Relaxed structures from a DFT study of an ordered monolayer of the thiol C11H22S (R-SH → RS* + ½ H2, R = undec-10-enyl) on bare Mo(110)

They can include metastable forms, forms that only their symmetry keeps from distorting, and reference structures, such as a clean host or a free molecule. Many lattices were held, and may come from another functional. Learned potentials proposed many of the starting structures, and made any amorphous part.

A slab (11 C, 21 H, 12 Mo and 1 S atoms), relaxed in rev-vdW-DF2 with the first 6 atoms held:
45
Lattice="0.9076 5.1342 0 -3.6304 2.5671 0 0 0 42" pbc="T T F"
Mo -1.815 1.284 1
Mo -2.723 3.851 1
Mo 0 3.851 1
Mo 0 0 3.223
Mo -0.908 2.567 3.223
Mo -1.815 5.134 3.223
Mo -2.732 3.844 5.439
Mo 0 3.861 5.446
Mo -1.814 1.283 5.457
Mo -0.003 0.007 7.622
Mo -0.913 2.581 7.623
Mo -1.825 5.145 7.626
S -0.494 6.111 9.446
H -2.539 7.529 10.909
H -1.026 3.662 11.093
C 0.134 5.475 11.101
H -0.583 1.241 11.709
C -0.907 4.562 11.728
H -1.891 5.072 11.716
H -1.788 2.385 13.246
H 0.411 3.631 13.185
C -0.557 4.17 13.167
C -1.635 3.313 13.832
H -2.602 3.851 13.792
H -0.399 5.087 13.768
H -0.347 2.422 15.33
C -1.317 2.955 15.284
H -1.63 6.302 15.377
H -3.368 2.637 15.898
H -1.172 3.887 15.866
C -2.397 2.105 15.952
C -2.088 1.766 17.411
H -1.124 1.224 17.468
H -2.414 5.12 17.525
H -1.936 2.701 17.984
H 0.391 4.034 18.017
C -2.272 6.066 18.083
H -1.011 5.192 19.604
C -1.967 5.752 19.555
H -3.264 3.973 19.758
H -1.809 6.694 20.111
C -3.043 4.947 20.217
C -0.111 2.765 21.289
H -0.892 2.139 21.724
H 0.077 3.728 21.774

A slab (11 C, 21 H, 12 Mo and 1 S atoms), relaxed in rev-vdW-DF2 with the first 6 atoms held:
45
Lattice="0.9076 5.1342 0 -3.6304 2.5671 0 0 0 42" pbc="T T F"
Mo -1.815 1.284 1
Mo -2.723 3.851 1
Mo 0 3.851 1
Mo 0 0 3.223
Mo -0.908 2.567 3.223
Mo -1.815 5.134 3.223
Mo -0.006 3.839 5.438
Mo -1.809 1.282 5.451
Mo -2.721 3.853 5.456
Mo -3.608 2.571 7.621
Mo -0.893 2.578 7.616
Mo -1.8 5.139 7.63
S -3.226 4.111 9.479
H -1.73 1.677 10.582
C -0.705 1.729 10.985
H -0.531 2.736 11.399
H 0.516 4.786 11.431
C -0.437 0.612 11.982
H -3.074 3.32 12.45
H -1.59 5.465 12.565
C -0.616 5.655 13.058
H -1.629 1.497 13.572
H -0.225 3.59 13.581
C -0.348 4.563 14.095
H -2.42 4.258 14.64
H 0.62 4.761 14.597
C -1.453 4.449 15.145
H -1.112 2.379 15.682
H -1.572 5.424 15.656
C -1.204 3.359 16.189
H -0.226 3.535 16.68
H -3.283 3.156 16.767
C -2.297 3.286 17.255
H -2.35 4.256 17.787
H -1.214 6.321 17.781
C -2.083 2.174 18.281
H -1.066 2.259 18.706
H 0.402 4.704 19.018
C -3.109 2.227 19.42
H -3.044 3.237 19.873
C -1.986 6.339 20.495
H -0.376 3.199 20.804
H -0.949 6.191 20.825
C -2.957 5.638 21.09
H -2.745 4.933 21.897

A slab (11 C, 21 H, 12 Mo and 1 S atoms), relaxed in rev-vdW-DF2 with the first 6 atoms held:
45
Lattice="0.9076 5.1342 0 -3.6304 2.5671 0 0 0 42" pbc="T T F"
Mo -1.815 1.284 1
Mo -2.723 3.851 1
Mo 0 3.851 1
Mo 0 0 3.223
Mo -0.908 2.567 3.223
Mo -1.815 5.134 3.223
Mo -2.715 3.869 5.436
Mo -0.922 6.41 5.443
Mo 0.001 3.848 5.457
Mo -0.929 2.563 7.609
Mo 0.891 5.145 7.602
Mo -1.831 5.136 7.667
S 0.35 3.639 9.421
H -2.107 3.944 11.091
H -1.606 6.404 11.122
C -2.644 6.033 11.17
H -0.134 1.677 11.628
C -2.725 4.617 11.715
H 0.388 4.169 11.774
C -2.27 4.581 13.178
H -1.234 4.969 13.247
H -1.712 2.487 13.259
H -3.37 2.815 13.777
C -2.333 3.202 13.833
H -2.888 5.287 13.767
C -1.877 3.223 15.292
H -0.837 3.605 15.345
H -1.342 1.128 15.421
H -2.491 3.953 15.856
H -2.086 6.62 15.935
C -1.952 1.862 15.983
C -1.495 1.897 17.441
H -0.445 2.249 17.49
H -0.101 4.924 17.596
H -2.088 2.649 17.997
H -1.749 5.324 18.089
C -0.701 5.677 18.142
C -0.259 5.718 19.612
H -0.108 0.914 19.655
H 0.18 3.562 19.855
H -1.756 1.345 20.155
C -0.397 4.39 20.292
C -1.172 4.148 21.354
H -1.24 3.155 21.803
H -1.764 4.944 21.818

A slab (22 C, 42 H, 28 Mo and 2 S atoms), relaxed in rev-vdW-DF2 with the first 14 atoms held:
94
Lattice="4.538 10.2683 0 -3.6304 2.5671 0 0 0 42" pbc="T T F"
Mo -1.815 1.284 1
Mo -2.723 3.851 1
Mo 0 3.851 1
Mo -0.908 6.418 1
Mo 1.815 6.418 1
Mo 0.908 8.985 1
Mo 3.63 8.985 1
Mo 0 0 3.223
Mo -0.908 2.567 3.223
Mo -1.815 5.134 3.223
Mo 0.908 5.134 3.223
Mo 0 7.701 3.223
Mo 2.723 7.701 3.223
Mo 1.815 10.268 3.223
Mo -1.8 1.309 5.434
Mo -0.903 6.408 5.379
Mo -2.732 3.848 5.452
Mo 0.003 3.858 5.477
Mo 1.817 6.417 5.498
Mo 0.91 8.99 5.463
Mo 3.616 8.957 5.459
Mo -1.786 5.137 7.606
Mo 0.896 5.137 7.593
Mo -0.02 7.655 7.59
Mo 1.833 10.293 7.59
Mo 0.918 12.817 7.615
Mo -0.898 2.574 7.679
Mo 2.726 7.685 7.802
S 0.586 1.565 9.411
S 0.811 9.022 9.367
H -0.297 4.159 10.7
H 1.423 3.909 11.012
H 3.728 8.651 11.12
C 0.232 2.116 11.166
C 0.636 9.135 11.226
H -0.802 1.791 11.374
C 0.412 3.613 11.354
H -0.369 8.736 11.444
H 1.814 10.928 11.376
H 1.393 8.458 11.658
C 0.808 10.575 11.676
H -2.71 4.106 11.805
H -0.367 6.071 12.473
C 0.204 4.006 12.819
H 1.357 5.841 12.79
H 3.696 10.273 13.024
H -0.802 3.677 13.149
C 0.348 5.502 13.099
C 0.611 10.758 13.183
H -2.753 2.296 13.321
H 0.92 3.449 13.454
H 3.234 7.831 13.471
C 0.772 12.217 13.606
H 1.33 10.125 13.739
H -0.448 7.901 14.326
C 0.127 5.827 14.577
H 1.275 7.661 14.642
H -0.9 1.718 14.86
H -0.882 5.477 14.877
C 0.265 7.306 14.93
C 4.185 9.906 15.096
H -2.812 4.02 15.168
H 0.839 5.239 15.189
H 3.173 9.562 15.385
C -0.195 1.113 15.464
H 1.263 11.864 15.69
H 3.12 7.099 16.203
C 0.034 7.581 16.416
H 1.204 9.403 16.536
H -0.938 3.494 16.676
H -0.982 7.241 16.698
C 0.189 9.051 16.802
C -0.413 1.411 16.946
H 0.779 3.221 16.987
H 0.732 6.965 17.016
H -1.429 1.088 17.247
C -0.236 2.891 17.284
H 0.289 0.804 17.551
H 3.015 8.867 18.102
C -0.065 9.301 18.295
H -1.005 5.329 18.505
H 2.553 6.353 18.538
C 0.026 10.748 18.673
C -0.456 3.204 18.771
H 0.645 8.711 18.904
H -1.467 2.847 19.051
C -0.341 4.667 19.078
H 0.261 2.634 19.39
C 0.814 11.249 19.629
H 0.821 12.316 19.862
C 0.499 5.207 19.966
H 0.528 6.285 20.144
H 1.472 10.606 20.222
H 1.181 4.588 20.557

A slab (22 C, 42 H, 28 Mo and 2 S atoms), relaxed in rev-vdW-DF2 with the first 14 atoms held:
94
Lattice="-9.076 2.5671 0 -0.9076 -5.1342 0 0 0 42" pbc="T T F"
Mo -2.723 -3.851 1
Mo -9.076 -1.284 1
Mo -6.353 -1.284 1
Mo -3.63 -1.284 1
Mo -0.908 -1.284 1
Mo -7.261 1.283 1
Mo -4.538 1.284 1
Mo -7.261 -2.567 3.223
Mo -4.538 -2.567 3.223
Mo -1.815 -2.567 3.223
Mo -8.168 0 3.223
Mo -5.446 0 3.223
Mo -2.723 0 3.223
Mo 0 0 3.223
Mo -2.711 -3.835 5.441
Mo -9.07 -1.3 5.441
Mo -4.541 1.266 5.44
Mo -6.341 -1.291 5.455
Mo -3.631 -1.272 5.46
Mo -0.906 -1.288 5.472
Mo -7.256 1.279 5.465
Mo -0.94 -5.106 7.621
Mo -7.244 -2.561 7.635
Mo -4.522 -2.58 7.616
Mo -1.77 -2.601 7.592
Mo -8.14 -0.005 7.637
Mo -5.431 0.003 7.639
Mo -2.693 0.017 7.659
S -4.064 -1.057 9.444
S -7.756 1.613 9.453
H -1.061 -3.694 10.499
H -0.621 -1.024 10.832
H -5.886 -1.343 10.948
H -5.354 1.151 10.942
C -8.704 1.983 11.02
C -4.874 -0.94 11.126
C -9.725 -1.677 11.369
H -8.723 -1.248 11.562
C -4.924 0.466 11.696
H -4.322 -1.64 11.778
H -8.206 1.413 11.821
H -3.9 0.832 11.903
H -2.565 -4.467 12.328
H -2.078 -1.993 12.257
C -1.563 -4.071 12.586
H -6.773 0.075 12.744
H -7.241 -2.553 12.787
C -5.774 0.499 12.973
C -1.703 -2.633 13.079
H -0.704 -2.233 13.345
H -1.195 -4.702 13.418
C -6.853 -3.238 13.566
H -5.337 -0.175 13.734
H -5.863 -2.832 13.854
H -3.64 -2.882 14.006
H -3.072 -0.409 14.049
C -2.631 -2.518 14.286
H -7.871 1.522 14.48
H -8.328 -1.124 14.602
C -2.741 -1.102 14.847
C -6.88 1.921 14.777
H -2.28 -3.2 15.084
H -1.734 -0.75 15.149
C -7.964 -1.821 15.382
H -6.501 1.227 15.552
H -6.975 -1.429 15.693
H -4.701 -1.333 15.736
H -4.15 1.111 15.873
C -3.688 -1.002 16.041
H -0.837 -4.729 16.258
H -9.405 0.316 16.398
C -8.919 -1.788 16.576
C -3.773 0.403 16.635
H -3.37 -1.712 16.827
H -2.756 0.755 16.895
C -9.074 -0.393 17.182
H -8.569 -2.491 17.356
H -8.089 -0.027 17.528
H -5.67 0.11 17.625
H -6.083 -2.516 17.822
C -4.654 0.467 17.891
H -1.966 -3.304 18.004
H -1.501 -0.774 18.196
C -0.987 -2.918 18.357
C -5.649 -3.289 18.472
H -4.261 -0.233 18.648
C -1.176 -1.54 18.913
H -0.651 -3.605 19.153
C -5.218 -2.948 19.689
H -5.291 -1.924 20.062
C -0.965 -1.186 20.184
H -4.776 -3.689 20.362
H -1.116 -0.159 20.526
H -0.632 -1.913 20.93

A slab (22 C, 42 H, 28 Mo and 2 S atoms), relaxed in rev-vdW-DF2 with the first 14 atoms held:
94
Lattice="0 7.7012 0 -6.3532 2.5671 0 0 0 42" pbc="T T F"
Mo -1.815 1.284 1
Mo -5.446 3.851 1
Mo -2.723 3.851 1
Mo 0 3.851 1
Mo -3.63 6.418 1
Mo -0.908 6.418 1
Mo -4.538 8.985 1
Mo 0 0 3.223
Mo -3.63 2.567 3.223
Mo -0.908 2.567 3.223
Mo -4.538 5.134 3.223
Mo -1.815 5.134 3.223
Mo -5.446 7.701 3.223
Mo -2.723 7.701 3.223
Mo -5.434 3.88 5.433
Mo -2.738 3.852 5.438
Mo -0.889 6.424 5.428
Mo -4.549 8.956 5.421
Mo -1.815 1.286 5.455
Mo -0.028 3.851 5.49
Mo -3.601 6.412 5.489
Mo -0.032 0.032 7.572
Mo -3.595 2.522 7.57
Mo -0.866 2.516 7.637
Mo -2.757 7.75 7.623
Mo -1.804 5.142 7.743
Mo -4.621 5.193 7.69
Mo -5.38 7.671 7.664
S -3.268 4.068 9.362
S -0.317 6.205 9.401
H -0.808 3.508 10.801
H -4.086 8.649 10.787
H -1.812 2.08 11.061
H -4.867 7.106 11.116
C -2.888 3.949 11.168
C -6.194 8.803 11.204
C -1.641 3.115 11.417
C -4.836 8.163 11.441
H -2.771 4.989 11.515
H -6.201 9.874 11.468
H -3.787 3.516 11.641
H -0.646 5.734 11.764
H -5.487 5.365 12.547
H -2.293 7.956 12.561
H -0.037 1.317 12.886
C -1.245 3.118 12.897
H -3.193 6.478 12.921
C -4.41 8.263 12.91
H -1.142 4.165 13.244
C -6.29 4.946 13.184
C -3.093 7.543 13.206
H -4.317 9.33 13.193
H -2.06 2.681 13.504
H -5.205 7.846 13.559
H -3.758 4.715 14.347
H -0.56 7.291 14.37
H -4.668 3.237 14.682
C -5.878 5.029 14.655
H -1.49 5.824 14.694
C -2.678 7.631 14.675
H -5.78 6.094 14.943
C -4.572 4.302 14.974
C -1.381 6.886 14.992
H -2.567 8.695 14.961
H -0.336 2.053 15.288
H -3.494 7.232 15.309
H -2.057 4.05 16.128
H -5.222 9.187 16.149
C -4.172 4.385 16.447
H -2.974 2.58 16.468
C -0.984 6.957 16.467
H -6.142 7.716 16.48
H -4.071 5.446 16.747
C -2.872 3.643 16.757
H -0.881 8.015 16.775
C -6.039 8.778 16.775
H -4.99 3.976 17.072
H -1.804 6.545 17.086
H -0.294 3.406 17.919
H -3.463 8.533 17.939
C -2.461 3.728 18.234
C -5.63 8.855 18.253
C -1.148 3.063 18.52
H -2.393 4.799 18.509
C -4.317 8.189 18.538
H -5.562 9.926 18.532
H -3.249 3.293 18.875
H -0.066 5.851 18.891
C -0.949 2.11 19.435
C -4.119 7.236 19.453
H -6.311 4.246 19.602
H -3.13 6.804 19.622
H -1.767 1.731 20.055
H -4.938 6.857 20.071

A slab (11 C, 21 H, 16 Mo and 1 S atoms), relaxed in rev-vdW-DF2 with the first 8 atoms held:
49
Lattice="-5.4456 0 0 -0.9076 -5.1342 0 0 0 42" pbc="T T F"
Mo -5.446 -3.851 1
Mo -2.723 -3.851 1
Mo -3.63 -1.284 1
Mo -0.908 -1.284 1
Mo -4.538 -2.567 3.223
Mo -1.815 -2.567 3.223
Mo -2.723 0 3.223
Mo 0 0 3.223
Mo -2.747 -3.878 5.434
Mo -5.437 -3.822 5.439
Mo -0.903 -1.288 5.448
Mo -3.633 -1.286 5.478
Mo -6.345 -5.117 7.609
Mo -3.673 -5.102 7.637
Mo -1.86 -2.567 7.626
Mo -4.48 -2.609 7.688
S -0.578 -1.52 9.363
H -2.937 -0.474 10.515
H -2.618 -4.485 11.123
C -1.109 -1.425 11.146
C -2.166 -0.343 11.305
H -1.501 -2.429 11.377
H -5.652 -1.238 11.749
H -5.482 -4.392 12.002
C -2.849 -0.38 12.674
H -4.264 -3.415 12.822
H -3.35 -1.36 12.798
C -4.78 -4.395 12.86
H -2.092 -0.327 13.48
H -1.846 -3.38 13.565
C -5.555 -4.522 14.172
H -5.171 -0.365 14.187
C -1.127 -3.407 14.407
H -0.608 -2.428 14.389
H -4.844 -4.554 15.02
H -3.634 -2.411 15.143
H -2.415 -4.527 15.741
C -1.888 -3.553 15.725
H -2.382 -1.455 15.942
C -2.898 -2.433 15.969
H -1.167 -3.587 16.563
H -5.442 -1.436 16.721
H -4.122 -3.57 17.338
C -3.639 -2.573 17.308
C -4.677 -1.51 17.506
H -2.913 -2.548 18.14
C -4.725 -0.656 18.533
H -0.971 -5.034 18.615
H -3.982 -0.688 19.335

A slab (11 C, 21 H, 16 Mo and 1 S atoms), relaxed in rev-vdW-DF2 with the first 8 atoms held:
49
Lattice="5.4456 0 0 -1.8152 5.1342 0 0 0 42" pbc="T T F"
Mo 0.908 1.284 1
Mo 3.63 1.284 1
Mo 0 3.851 1
Mo 2.723 3.851 1
Mo 0 0 3.223
Mo 2.723 0 3.223
Mo -0.908 2.567 3.223
Mo 1.815 2.567 3.223
Mo 3.639 1.273 5.391
Mo -0.005 3.854 5.445
Mo 0.912 1.283 5.484
Mo 2.725 3.846 5.484
Mo 2.745 0.009 7.645
Mo -0.898 2.547 7.635
Mo 1.876 2.528 7.604
Mo 5.367 0.055 7.693
S -0.397 4.117 9.369
H 4.412 1.829 10.776
C -0.409 3.84 11.219
H 0.659 3.739 11.477
C 4.255 2.583 11.573
H 3.169 2.798 11.573
H -0.802 4.76 11.681
H 2.301 5.111 12.396
H 0.341 1.812 12.881
C 4.693 1.991 12.915
C 3.987 0.677 13.245
H 2.895 0.85 13.33
H -0.913 2.717 13.734
H 2.086 3.143 14.038
H -1.665 4.978 14.423
C 4.507 0.028 14.527
C 1.991 3.853 14.883
H 0.903 4.038 14.997
H 4.404 0.739 15.37
H 1.914 1.184 15.694
H 3.615 3.005 16.035
C 2.532 3.207 16.158
C 1.816 1.908 16.525
H 0.731 2.098 16.635
H 2.455 3.923 16.997
H -0.043 4.324 17.352
H 3.436 1.114 17.718
C 2.343 1.272 17.821
C -0.14 5.099 18.125
H 2.2 1.971 18.664
C -0.852 4.829 19.222
H -1.329 3.858 19.372
H 0.835 0.437 20.015

A slab (11 C, 21 H, 16 Mo and 1 S atoms), relaxed in rev-vdW-DF2 with the first 8 atoms held:
49
Lattice="3.6304 5.1342 0 -3.6304 2.5671 0 0 0 42" pbc="T T F"
Mo -1.815 1.284 1
Mo 0.908 1.284 1
Mo 0 3.851 1
Mo 2.723 3.851 1
Mo 0 0 3.223
Mo -0.908 2.567 3.223
Mo 1.815 2.567 3.223
Mo 0.908 5.134 3.223
Mo -2.71 3.846 5.41
Mo -1.811 1.287 5.473
Mo -0.004 3.844 5.473
Mo 2.714 3.857 5.459
Mo -3.6 2.558 7.633
Mo -0.942 2.583 7.585
Mo -1.797 5.108 7.635
Mo 0.91 5.13 7.644
S 2.312 4.162 9.442
H -1.822 1.76 10.503
H 0.547 4.767 10.996
C 1.646 4.823 11.073
C -1.48 1.099 11.326
H -0.374 1.11 11.287
H 1.99 4.113 11.845
H -1.748 3.748 12.144
C -1.959 1.656 12.669
H 0.565 6.802 12.694
H -0.321 3.047 12.921
C -1.428 3.062 12.954
H 1.987 6.11 13.485
H 1.941 3.141 13.846
H 0.634 1.05 14.342
C -1.889 3.603 14.307
C -1.355 4.998 14.629
H -0.249 4.99 14.578
H -1.572 2.901 15.104
H 1.955 5.063 15.553
C 1.832 2.947 15.998
H 0.726 2.935 16.056
H -0.184 6.947 16.208
C 2.345 4.352 16.308
H -1.454 4.813 16.783
H -1.691 1.892 17.358
C 1.958 4.842 17.712
H 0.855 4.776 17.813
C -1.228 1.114 17.98
H 2.388 4.164 18.472
C -0.314 1.471 18.886
H -0.019 2.513 19.024
H 0.174 0.729 19.526
